Relaxed surfaces of NiTiSn6Ga16O40 (P1)

Miller indices refer to the conventional cell with roughly a = 10.2 Å, b = 7.3 Å, c = 9.9 Å, alpha = 90.0°, beta = 90.2°, gamma = 90.1°. A slab's termination, or an adsorbate's site, needn't be the most stable one. Unless it was free, the lattice is the bulk crystal's, which may come from another functional.

A (010) slab (32 Ga, 2 Ni, 80 O, 12 Sn and 2 Ti atoms), relaxed in r2SCAN with the first 63 atoms held:
128
Lattice="9.9313 0 0 -0.0256 10.258 0 0 0 27.856" pbc="T T F"
O 3.081 3.417 11.069
O 0.376 3.763 11.076
O 6.772 8.627 11.086
O 9.528 8.851 11.055
O 6.88 1.766 11.247
Ga 1.258 2.091 11.16
Ga 8.507 3.135 11.198
O 7.49 4.819 11.164
Sn 1.833 5.124 11.165
Ga 8.658 7.186 11.163
Ga 1.382 8.24 11.189
O 2.378 9.941 11.163
Sn 8.138 10.256 11.172
O 9.452 1.477 11.302
O 0.461 6.549 11.26
O 3.025 6.898 11.252
O 4.454 1.452 12.913
O 1.9 1.802 12.914
O 5.435 6.616 12.928
O 7.967 6.952 12.9
Sn 3.108 0.002 13.006
Ga 6.227 2.029 13.022
Sn 6.752 5.14 13.009
Ga 3.661 7.198 13.041
Ga 6.357 8.345 12.992
Ga 3.519 3.152 13.051
O 7.944 3.319 13.145
O 5.341 3.734 13.146
O 2.396 4.804 13.097
O 1.854 8.461 13.112
O 4.523 8.894 13.112
O 7.581 9.897 13.07
O 9.425 1.18 14.749
O 6.848 1.416 14.714
O 3.011 6.716 14.71
O 2.322 0.128 14.847
Ga 8.628 2.854 14.825
Ti 1.683 5.039 14.842
O 7.484 5.378 14.849
O 0.358 6.376 14.789
Ga 1.169 8.145 14.823
Ni 8.009 10.13 14.848
Ga 1.349 1.859 14.895
O 0.433 3.606 14.918
Ga 8.463 7.074 14.89
O 2.95 3.147 14.953
O 6.86 8.515 14.956
O 9.316 8.765 14.969
O 5.439 3.505 16.513
O 4.428 8.664 16.548
O 7.561 0.174 16.63
Ga 6.377 1.773 16.624
O 7.961 3.175 16.558
O 2.421 5.264 16.59
Ga 3.516 6.953 16.563
O 1.877 8.288 16.572
Ga 3.669 2.924 16.681
Sn 6.749 4.989 16.668
O 5.334 6.391 16.747
Ga 6.206 8.115 16.719
Sn 3.085 10.11 16.675
O 4.547 1.227 16.774
O 7.936 6.827 16.824
O 1.971 6.772 6.821
O 0.314 3.375 7.021
O 7.207 1.356 7.31
O 7.364 5.514 7.343
O 9.434 8.574 7.336
O 2.174 10.194 7.402
Ga 1.347 8.419 7.462
Ga 1.414 1.839 7.628
Ga 8.681 2.612 7.585
Ti 1.453 5.163 7.591
O 9.606 0.991 7.713
O 2.685 3.279 7.704
Ga 8.424 6.989 7.712
O 7.042 8.574 7.675
Ni 8.193 10.036 7.714
O 9.914 5.823 8.175
O 5.46 3.541 9.087
O 4.437 8.691 9.142
Ga 6.358 1.826 9.2
O 7.988 3.175 9.219
Sn 6.797 5.028 9.183
O 2.524 5.421 9.209
O 7.454 0.173 9.29
O 4.525 1.288 9.277
Ga 3.666 3.03 9.259
O 1.935 8.25 9.254
Ga 6.229 8.151 9.334
Sn 3.076 10.139 9.252
O 5.338 6.422 9.406
Ga 3.569 7.01 9.425
O 1.867 1.579 9.483
O 7.875 6.886 9.546
O 1.837 1.581 16.849
O 3.019 3.424 18.341
O 6.825 8.625 18.382
O 6.866 1.743 18.54
Sn 1.777 5.125 18.527
O 3.027 6.868 18.526
Sn 8.161 0.004 18.558
Ga 1.284 2.015 18.595
O 0.366 3.705 18.594
O 7.425 4.767 18.559
Ga 8.588 7.144 18.577
O 2.465 9.857 18.579
Ga 8.463 3.104 18.721
O 0.416 6.546 18.734
Ga 1.42 8.208 18.703
O 9.515 8.821 18.667
O 9.464 1.449 18.858
O 2.305 1.731 20.203
Ga 3.403 3.283 20.21
O 7.567 6.878 20.19
Ga 6.48 8.448 20.238
O 5.198 3.36 20.307
Ga 6.269 1.721 20.363
Sn 6.549 4.922 20.378
O 2.627 5.011 20.403
Ga 3.617 6.852 20.356
O 4.686 8.491 20.369
Sn 3.313 10.031 20.396
O 7.254 10.175 20.44
O 7.692 3.214 20.617
O 2.186 8.301 20.622
O 4.734 0.946 21.082
O 5.138 6.054 21.084

A (101) slab (32 Ga, 2 Ni, 80 O, 12 Sn and 2 Ti atoms), relaxed in r2SCAN with the first 51 atoms held:
128
Lattice="7.3599 0 0 0.0475 14.2956 0 0 0 28.8095" pbc="T T F"
O 5.412 6.905 11.533
O 0.048 4.583 11.745
O 3.565 4.442 11.798
Ga 1.876 12.74 11.91
Ga 5.507 12.692 12.162
O 5.374 0.518 12.347
O 1.938 0.574 12.254
O 3.599 12.786 12.649
O 0.11 12.915 12.65
Ga 0.003 0.77 12.796
Ga 3.635 0.838 12.999
O 1.914 9.149 13.047
O 5.411 8.935 13.122
O 0.084 6.664 13.232
O 3.559 6.575 13.498
O 7.264 2.543 13.62
Ti 7.324 4.425 13.64
Ga 5.541 7.064 13.635
Ga 1.812 7.319 13.599
O 3.735 2.502 13.801
Sn 3.647 4.48 13.792
O 5.58 5.096 13.98
O 5.577 12.431 14.122
O 1.71 4.771 14.333
O 1.773 12.003 14.476
O 0.072 0.15 14.586
Ni 7.353 12.556 14.599
Ga 1.76 10.032 14.74
O 3.518 0.249 14.783
Ga 5.517 9.756 14.797
O 7.211 10.622 14.822
Sn 3.676 12.568 14.764
O 3.743 10.405 15.075
O 5.633 7.914 15.349
O 1.64 8.136 15.273
Ga 7.289 1.838 15.434
Ga 3.654 1.93 15.639
O 7.182 4.147 15.76
O 3.724 4.038 15.883
O 1.677 2.223 16.049
O 5.575 2.094 16.139
Ga 1.674 4.323 16.296
O 7.247 12.586 16.507
Ga 5.511 4.259 16.556
O 3.797 12.404 16.719
O 5.632 10.025 16.928
O 1.686 10.13 16.853
Ga 7.314 10.83 17.102
O 1.859 5.991 17.209
Sn 1.787 7.983 17.247
Ga 3.685 10.556 17.196
O 4.359 4.038 7.106
O 1.885 5.005 7.06
O 3.796 7.723 7.385
O 0.127 7.582 7.5
Sn 3.617 5.816 7.594
Ga 1.628 3.273 7.753
Ni 0.139 5.847 7.816
O 1.814 1.477 7.914
Ga 5.578 2.964 7.87
O 7.2 3.875 7.88
O 5.622 1.187 8.109
Ga 7.378 9.089 8.512
Ga 3.724 9.167 8.547
O 3.713 11.136 8.648
O 7.38 11.154 8.621
O 1.842 9.402 8.962
O 5.58 9.422 9.006
Ga 1.847 11.53 9.201
Ga 5.571 11.508 9.332
O 3.669 5.418 9.525
O 7.032 5.796 9.549
O 1.72 3.354 9.727
Sn 1.758 1.015 9.878
O 5.51 3.21 9.853
Ga 7.25 3.983 10.016
O 1.888 13.314 9.976
Sn 5.484 0.911 10.079
Ga 3.622 3.591 10.222
O 5.483 13.225 10.176
O 3.604 1.66 10.405
O 3.702 8.565 10.463
O 7.359 8.465 10.652
O 7.336 1.32 10.786
O 1.818 11.072 11.039
Sn 1.872 9.094 11.084
Ga 3.658 6.282 11.214
Sn 5.505 9.046 11.169
O 5.581 11.02 11.192
Ga 7.369 6.5 11.255
O 1.92 6.967 11.422
Sn 5.452 7.894 17.315
O 5.326 5.912 17.423
O 3.635 1.489 17.615
O 3.637 8.638 17.612
O 7.294 1.022 17.896
O 7.292 8.254 17.917
O 1.67 3.793 18.223
Ga 7.374 13.39 18.218
Sn 1.775 1.803 18.31
O 5.791 3.654 18.37
Ga 3.655 13.1 18.393
Sn 5.454 1.686 18.494
O 1.947 13.821 18.516
O 5.407 13.709 18.643
O 0.046 11.518 18.838
O 3.611 11.276 18.935
Ga 1.7 5.454 19.057
Ga 5.652 5.37 19.236
O 1.877 7.805 19.371
O 5.326 7.523 19.458
O 0.028 5.938 19.776
Ga 7.302 7.883 19.801
Ga 3.602 7.92 20.103
O 3.19 5.951 20.16
O 1.851 1.627 20.267
O 5.364 1.337 20.44
O 4.249 4.971 20.38
O 0.091 13.474 20.483
Ga 1.816 14.138 20.494
Ga 5.524 13.81 20.614
O 7.151 9.453 20.697
Ti 7.363 11.223 20.675
O 3.502 13.335 20.713
Sn 3.611 11.204 20.921
O 5.555 11.921 21.234
O 3.774 9.281 21.259
O 1.669 11.445 21.39

A (001) slab (32 Ga, 2 Ni, 80 O, 12 Sn and 2 Ti atoms), relaxed in r2SCAN with the first 65 atoms held:
128
Lattice="7.3599 0 0 0.0534 10.2579 0 0 0 33.8059" pbc="T T F"
O 1.918 3.793 12.327
O 5.692 6.469 12.325
O 5.459 3.589 12.427
O 1.7 6.681 12.425
Ga 1.881 2.072 13.204
Ga 5.576 8.177 13.208
Ga 5.513 1.862 13.353
Ga 1.819 8.415 13.358
Sn 5.547 5.068 13.74
Sn 1.846 5.2 13.739
O 3.605 1.591 13.768
O 7.271 8.783 13.827
O 0.116 1.683 13.858
O 3.802 8.451 13.859
O 0.025 4.822 14.474
O 3.703 5.4 14.476
O 1.832 10.017 14.538
O 5.583 0.312 14.581
O 1.992 3.364 14.931
O 5.691 6.891 14.928
O 1.745 7.018 14.946
Ni 7.359 0.071 15.011
O 5.428 3.26 14.959
Sn 3.735 10.223 15.138
Ga 0.056 3.129 15.457
Ga 3.745 7.086 15.489
Ga 7.374 7.349 15.612
Ga 3.688 3.037 15.65
O 0.126 1.439 16.314
O 3.857 8.747 16.43
O 7.306 9.026 16.404
O 3.572 1.374 16.525
O 7.318 3.832 17.281
O 3.619 6.464 17.291
O 3.788 3.677 17.383
O 0.102 6.601 17.35
Ga 7.342 2.064 18.097
Ga 3.711 8.137 18.168
Ga 3.708 1.989 18.308
Ga 0.087 8.351 18.261
Ti 7.378 5.172 18.603
O 5.629 1.759 18.781
O 1.73 1.914 18.806
Sn 3.7 5.106 18.752
O 5.465 8.419 18.811
O 2.003 8.571 18.788
O 7.408 10.084 19.23
O 3.673 0.291 19.308
O 1.763 4.939 19.343
O 5.633 5.418 19.314
O 3.777 3.335 19.948
O 7.235 3.498 19.935
O 0.137 7.066 19.866
Sn 1.823 0.094 20.019
O 3.612 6.817 19.995
Sn 5.566 10.222 20.015
Ga 1.727 3.253 20.442
Ga 5.595 7.073 20.433
Ga 5.564 3.026 20.586
Ga 1.866 7.282 20.585
O 1.702 1.544 21.358
O 5.465 8.775 21.364
O 5.625 1.333 21.452
O 1.968 8.981 21.459
O 1.913 3.818 22.259
O 3.613 6.476 7.232
O 3.781 3.38 7.284
O 7.238 3.916 7.361
O 0.151 6.724 7.429
Ga 7.326 2.432 8.382
Ga 3.689 7.859 8.351
Ga 3.749 2.042 8.466
Sn 3.727 4.961 8.462
Ti 0.039 5.285 8.487
Ga 0.109 8.176 8.521
O 5.699 1.64 8.741
O 1.674 1.795 8.735
O 5.415 8.46 8.749
O 2.047 8.624 8.736
O 3.674 0.357 9.326
O 1.827 4.866 9.304
O 5.597 5.41 9.298
O 7.402 9.892 9.352
Sn 1.817 0.087 10.032
O 3.812 3.29 9.998
O 3.599 6.826 10.044
O 0.144 7.014 10.048
Sn 5.552 10.172 10.039
O 7.254 3.416 10.061
Ga 1.797 3.317 10.511
Ga 5.535 6.957 10.508
Ga 5.559 3.017 10.687
Ga 1.898 7.239 10.69
O 1.766 1.559 11.376
O 5.432 8.711 11.392
O 5.608 1.294 11.498
O 1.987 8.969 11.503
O 5.679 6.471 22.272
O 5.419 3.589 22.393
O 1.747 6.725 22.398
Ga 1.884 2.09 23.104
Ga 5.582 8.193 23.11
Ga 5.452 1.826 23.259
Ga 1.87 8.499 23.277
O 0.099 1.742 23.686
O 3.579 1.703 23.741
Sn 5.533 5.069 23.725
Sn 1.819 5.221 23.723
O 7.287 8.77 23.687
O 3.827 8.451 23.794
O 7.368 4.706 24.402
O 3.691 5.517 24.426
O 5.528 0.329 24.521
O 1.892 10.028 24.513
Ni 7.343 0.154 24.902
O 5.761 6.86 24.927
O 5.366 3.364 25.025
O 2.015 3.464 24.973
O 1.664 6.96 24.995
Ga 0.047 2.971 25.228
Ga 3.763 7.188 25.281
Ga 3.659 2.738 25.426
Ga 7.364 7.7 25.384
Sn 3.75 10.1 25.464
O 0.125 1.447 26.191
O 7.199 9.235 26.271
O 3.798 8.453 26.539
O 3.586 1.409 26.61
